Relaxed structures from a DFT study of a vacancy of Si next to interstitial H in SiC (F-43m); 3C polytype

They can include metastable forms, forms that only their symmetry keeps from distorting, and reference structures, such as a clean host or a free molecule. Many lattices were held, and may come from another functional. Learned potentials proposed many of the starting structures, and made any amorphous part.

A supercell with the defect (108 C, 1 H and 107 Si atoms, net moment 3 μB), relaxed in HSE06:
216
Lattice="0 13.0701 0 -13.0701 0 0 0 0 13.0701" pbc="T T T"
Si -4.355 -0.001 0
Si 0 -0.001 0
Si -10.893 2.177 -0.001
Si -6.535 2.177 0
Si -2.177 2.178 0
Si -8.714 4.357 0
Si -4.356 4.357 0
Si -10.893 6.537 0
Si -6.535 6.536 0
Si -2.177 6.536 -0.001
Si -8.714 8.715 0
Si 0 8.713 0
Si -10.892 10.891 0
Si -2.178 10.891 -0.001
Si -8.714 13.068 -0.001
C -11.981 1.088 1.088
C -7.625 1.087 1.087
C -3.266 1.088 1.088
C -9.805 3.266 1.087
C -5.446 3.267 1.09
C -1.086 3.267 1.085
C -11.985 5.447 1.085
C -7.624 5.446 1.09
C -3.265 5.447 1.087
C -9.804 7.626 1.088
C -5.444 7.626 1.087
C -1.089 7.625 1.088
C -11.981 9.803 1.089
C -7.625 9.806 1.085
C -3.266 9.803 1.088
C -9.804 11.98 1.088
C -5.444 11.977 1.085
C -1.089 11.98 1.089
Si -2.178 0 2.178
Si -8.716 2.175 2.174
Si -4.355 2.177 2.176
Si -0.001 2.177 2.177
Si -10.899 4.356 2.171
Si -6.535 4.357 2.179
Si -2.17 4.359 2.17
Si -8.714 6.537 2.177
Si -4.353 6.538 2.175
Si 0 6.537 2.176
Si -10.893 8.713 2.177
Si -6.533 8.721 2.171
Si -2.177 8.714 2.176
Si -8.715 10.891 2.176
Si -4.355 10.892 2.177
Si 0 10.891 2.178
Si -10.893 13.068 2.177
Si -6.536 13.063 2.171
C -9.805 1.087 3.265
C -5.445 1.077 3.254
C -1.088 1.088 3.266
C -11.983 3.266 3.265
C -7.628 3.264 3.263
C -3.253 3.267 3.253
C -9.815 5.447 3.255
C -5.442 5.449 3.264
C -1.087 5.447 3.266
C -11.982 7.626 3.266
C -7.625 7.639 3.253
C -3.266 7.626 3.266
C -9.804 9.804 3.265
C -5.444 9.805 3.266
C -1.089 9.803 3.266
C -11.981 11.98 3.266
C -7.626 11.979 3.265
C -3.266 11.98 3.266
Si -6.55 2.165 4.343
Si -8.727 4.342 4.343
Si -4.34 4.37 4.341
Si -6.521 6.552 4.342
Si -10.896 2.175 4.353
Si -2.176 2.177 4.355
Si 0 4.357 4.356
Si -10.893 6.537 4.355
Si -2.176 6.537 4.355
Si -8.715 8.716 4.355
Si -4.354 8.717 4.355
Si 0 8.715 4.355
Si -10.893 10.891 4.355
Si -6.535 10.892 4.356
Si -2.177 10.892 4.355
Si -8.717 13.066 4.353
Si -4.355 13.069 4.355
Si -0.001 13.068 4.355
C -5.308 3.132 5.31
C -7.759 5.583 5.31
C -11.983 1.087 5.444
C -7.628 1.085 5.442
C -3.252 1.075 5.445
C -9.807 3.264 5.442
C -1.089 3.267 5.445
C -11.98 5.446 5.445
C -3.265 5.45 5.445
C -9.816 7.639 5.445
C -5.441 7.628 5.445
C -1.088 7.626 5.445
C -11.984 9.806 5.445
C -7.624 9.802 5.445
C -3.266 9.804 5.445
C -9.805 11.978 5.444
C -5.445 11.982 5.445
C -1.086 11.977 5.445
Si -6.535 0.001 6.535
Si -8.727 2.165 6.52
Si -4.34 2.164 6.548
Si 0 2.177 6.535
Si -10.891 4.357 6.535
Si -2.179 4.356 6.535
Si -4.348 6.544 6.533
Si 0 6.535 6.535
Si -8.728 6.552 6.548
Si -10.899 8.721 6.537
Si -6.535 8.713 6.535
Si -2.176 8.716 6.535
Si -8.714 10.892 6.535
Si -4.356 10.892 6.535
Si -0.001 10.891 6.535
Si -10.899 13.063 6.533
Si -2.17 13.063 6.536
H -6.04 4.853 7.032
C -9.816 1.076 7.625
C -5.442 1.086 7.628
C -1.087 1.088 7.626
C -11.98 3.267 7.624
C -3.264 3.267 7.629
C -9.806 5.449 7.627
C -1.089 5.446 7.624
C -11.983 7.626 7.626
C -7.625 7.628 7.629
C -3.262 7.63 7.625
C -9.804 9.805 7.626
C -5.445 9.802 7.624
C -1.088 9.803 7.625
C -11.985 11.977 7.625
C -7.624 11.982 7.624
C -3.265 11.979 7.625
C -5.401 5.491 7.669
C -7.76 3.132 7.762
Si 0 -0.001 8.714
Si -10.894 2.177 8.715
Si -6.521 2.164 8.73
Si -2.175 2.177 8.716
Si -8.728 4.37 8.73
Si -4.347 4.355 8.722
Si 0 4.357 8.714
Si -10.895 6.538 8.717
Si -6.537 6.544 8.722
Si -2.177 6.536 8.714
Si -8.715 8.716 8.716
Si -4.355 8.715 8.715
Si -0.001 8.714 8.715
Si -10.893 10.892 8.715
Si -6.535 10.892 8.714
Si -2.177 10.89 8.715
Si -8.714 13.069 8.715
Si -4.353 13.066 8.717
C -11.982 1.088 9.804
C -7.625 1.075 9.817
C -3.266 1.088 9.804
C -9.816 3.267 9.817
C -5.441 3.267 9.806
C -1.088 3.267 9.804
C -11.983 5.447 9.804
C -3.261 5.447 9.808
C -7.625 5.45 9.805
C -9.804 7.626 9.804
C -5.444 7.63 9.808
C -1.089 7.625 9.803
C -11.982 9.803 9.803
C -7.625 9.804 9.804
C -3.266 9.803 9.803
C -9.804 11.98 9.804
C -5.444 11.979 9.804
C -1.089 11.98 9.803
Si -10.892 0 10.892
Si -8.714 2.177 10.894
Si -4.354 2.177 10.895
Si 0 2.178 10.892
Si -10.899 4.359 10.899
Si -6.535 4.356 10.891
Si -2.176 4.357 10.894
Si -8.715 6.538 10.894
Si -4.355 6.536 10.892
Si -0.001 6.536 10.893
Si -10.893 8.714 10.893
Si -6.534 8.716 10.894
Si -2.178 8.714 10.892
Si -8.714 10.892 10.892
Si -4.355 10.89 10.892
Si 0 10.891 10.892
Si -6.533 13.063 10.899
Si -2.177 13.068 10.892
C -9.804 1.088 11.981
C -5.444 1.088 11.983
C -1.089 1.088 11.981
C -11.984 3.267 11.983
C -7.624 3.267 11.98
C -3.266 3.267 11.982
C -9.804 5.447 11.983
C -5.445 5.446 11.98
C -1.088 5.447 11.981
C -11.981 7.625 11.981
C -7.625 7.626 11.982
C -3.266 7.625 11.981
C -9.804 9.803 11.981
C -5.445 9.804 11.981
C -1.089 9.803 11.981
C -11.981 11.98 11.981
C -7.625 11.977 11.983
C -3.267 11.98 11.981
Si -0.001 4.357 13.069
Si -4.355 8.715 13.069
Si -6.535 10.891 13.069

A supercell with the defect (108 C, 1 H and 107 Si atoms, net moment 1 μB), relaxed in HSE06:
216
Lattice="0 13.0701 0 -13.0701 0 0 0 0 13.0701" pbc="T T T"
Si -4.356 -0.001 0
Si -0.001 0 0
Si -6.535 2.177 -0.001
Si -2.178 2.178 0
Si -8.714 4.356 -0.001
Si -4.356 4.357 0
Si -0.001 4.358 -0.001
Si -10.893 6.536 0
Si -6.535 6.536 0
Si -2.176 6.537 -0.001
Si -8.715 8.714 0
Si -4.355 8.715 -0.001
Si 0 8.713 0
Si -10.893 10.891 -0.001
Si -6.535 10.892 -0.001
Si -2.178 10.892 0
C -11.982 1.089 1.088
C -7.626 1.087 1.086
C -3.267 1.089 1.089
C -9.805 3.266 1.085
C -5.446 3.268 1.089
C -1.088 3.267 1.087
C -11.985 5.446 1.085
C -7.624 5.446 1.089
C -3.265 5.447 1.087
C -9.804 7.625 1.088
C -5.444 7.627 1.086
C -1.089 7.625 1.089
C -11.981 9.803 1.089
C -7.625 9.805 1.085
C -3.266 9.804 1.089
C -9.804 11.98 1.088
C -5.445 11.978 1.086
C -1.089 11.981 1.089
Si -2.179 0 2.178
Si -8.718 2.174 2.171
Si -4.358 2.177 2.177
Si -0.002 2.177 2.177
Si -10.899 4.355 2.17
Si -6.535 4.356 2.178
Si -2.173 4.36 2.173
Si -8.714 6.536 2.177
Si -4.353 6.539 2.173
Si 0 6.536 2.177
Si -10.893 8.713 2.177
Si -6.533 8.721 2.171
Si -2.177 8.715 2.177
Si -8.715 10.89 2.176
Si -4.355 10.893 2.177
Si -0.001 10.891 2.178
Si -10.894 13.068 2.176
Si -6.537 13.063 2.17
C -9.805 1.087 3.264
C -5.447 1.077 3.255
C -1.09 1.089 3.267
C -11.984 3.266 3.265
C -7.63 3.262 3.259
C -3.259 3.268 3.258
C -9.815 5.446 3.254
C -1.088 5.447 3.267
C -5.442 5.45 3.261
C -11.982 7.625 3.267
C -7.624 7.638 3.253
C -3.266 7.626 3.266
C -9.804 9.803 3.266
C -5.444 9.805 3.266
C -1.089 9.803 3.267
C -11.982 11.98 3.266
C -7.626 11.978 3.265
C -3.267 11.981 3.267
Si -6.556 2.164 4.342
Si -8.725 4.34 4.341
Si -4.349 4.375 4.347
Si -6.52 6.55 4.341
Si -4.357 0 4.356
Si -0.002 -0.001 4.356
Si -10.896 2.175 4.353
Si -2.179 2.179 4.357
Si 0 4.357 4.356
Si -10.892 6.535 4.355
Si -2.177 6.537 4.355
Si -8.714 8.715 4.355
Si -4.354 8.716 4.355
Si 0 8.714 4.356
Si -10.894 10.89 4.355
Si -6.535 10.891 4.355
Si -2.178 10.892 4.356
Si -8.718 13.064 4.352
C -5.333 3.143 5.321
C -7.748 5.571 5.31
C -11.983 1.087 5.444
C -7.63 1.081 5.44
C -3.259 1.081 5.446
C -9.806 3.263 5.441
C -1.09 3.268 5.446
C -11.979 5.445 5.446
C -3.267 5.451 5.446
C -9.812 7.635 5.445
C -5.441 7.627 5.445
C -1.088 7.625 5.445
C -11.984 9.804 5.445
C -7.624 9.802 5.445
C -3.266 9.804 5.445
C -9.805 11.977 5.444
C -5.446 11.981 5.445
C -1.088 11.979 5.445
Si -6.536 -0.001 6.535
Si -8.725 2.163 6.519
Si 0 2.178 6.535
Si -10.89 4.356 6.534
Si -2.18 4.357 6.535
Si -8.72 6.545 6.549
Si -4.347 6.547 6.537
Si 0 6.535 6.535
Si -10.897 8.719 6.536
Si -6.535 8.712 6.535
Si -2.175 8.717 6.536
Si -8.714 10.891 6.535
Si -4.356 10.892 6.535
Si -0.001 10.891 6.535
Si -10.899 13.063 6.533
Si -2.173 13.065 6.537
Si -4.349 2.169 6.553
H -6.032 4.866 7.045
C -9.815 1.076 7.624
C -5.443 1.083 7.629
C -1.088 1.089 7.625
C -11.979 3.268 7.624
C -3.267 3.268 7.629
C -9.804 5.448 7.626
C -1.09 5.446 7.624
C -11.982 7.625 7.625
C -7.623 7.627 7.629
C -3.259 7.633 7.626
C -9.804 9.804 7.625
C -5.445 9.803 7.624
C -1.087 9.804 7.625
C -11.985 11.977 7.625
C -7.624 11.981 7.624
C -3.266 11.979 7.625
C -5.394 5.5 7.678
C -7.749 3.132 7.75
Si 0 -0.001 8.714
Si -10.893 2.177 8.713
Si -6.52 2.163 8.729
Si -2.176 2.177 8.716
Si -8.721 4.371 8.724
Si -4.347 4.359 8.726
Si 0 4.356 8.713
Si -10.894 6.537 8.716
Si -6.533 6.548 8.726
Si -2.176 6.537 8.715
Si -8.714 8.716 8.716
Si -4.354 8.716 8.716
Si 0 8.714 8.715
Si -10.893 10.892 8.714
Si -6.535 10.891 8.714
Si -2.176 10.891 8.715
Si -8.714 13.069 8.714
Si -4.353 13.065 8.717
C -11.981 1.089 9.803
C -7.624 1.076 9.816
C -3.266 1.088 9.804
C -9.812 3.267 9.813
C -5.441 3.267 9.806
C -1.088 3.267 9.803
C -11.982 5.447 9.803
C -3.259 5.448 9.811
C -7.623 5.451 9.805
C -9.803 7.625 9.804
C -5.443 7.634 9.812
C -1.088 7.626 9.804
C -11.981 9.803 9.803
C -7.624 9.804 9.804
C -3.265 9.804 9.804
C -9.804 11.98 9.803
C -5.444 11.978 9.805
C -1.089 11.981 9.803
Si -10.892 0 10.891
Si -2.177 -0.001 10.893
Si -8.713 2.176 10.893
Si -4.354 2.177 10.895
Si 0 2.178 10.892
Si -10.897 4.359 10.897
Si -6.535 4.356 10.891
Si -2.175 4.358 10.895
Si -8.715 6.537 10.894
Si -4.354 6.538 10.894
Si 0 6.536 10.893
Si -10.893 8.714 10.893
Si -6.534 8.718 10.896
Si -2.177 8.714 10.893
Si -8.714 10.892 10.892
Si -4.355 10.891 10.893
Si 0 10.892 10.892
Si -6.533 13.063 10.899
C -9.804 1.088 11.981
C -5.444 1.088 11.982
C -1.089 1.089 11.981
C -11.984 3.267 11.982
C -7.624 3.267 11.98
C -3.266 3.267 11.982
C -9.804 5.447 11.982
C -5.445 5.446 11.981
C -1.087 5.447 11.982
C -11.981 7.625 11.981
C -7.624 7.626 11.982
C -3.265 7.626 11.982
C -9.804 9.803 11.981
C -5.444 9.805 11.983
C -1.089 9.803 11.981
C -11.981 11.981 11.981
C -7.625 11.977 11.983
C -3.266 11.981 11.981
Si -10.894 2.177 13.068
Si -8.715 13.068 13.068
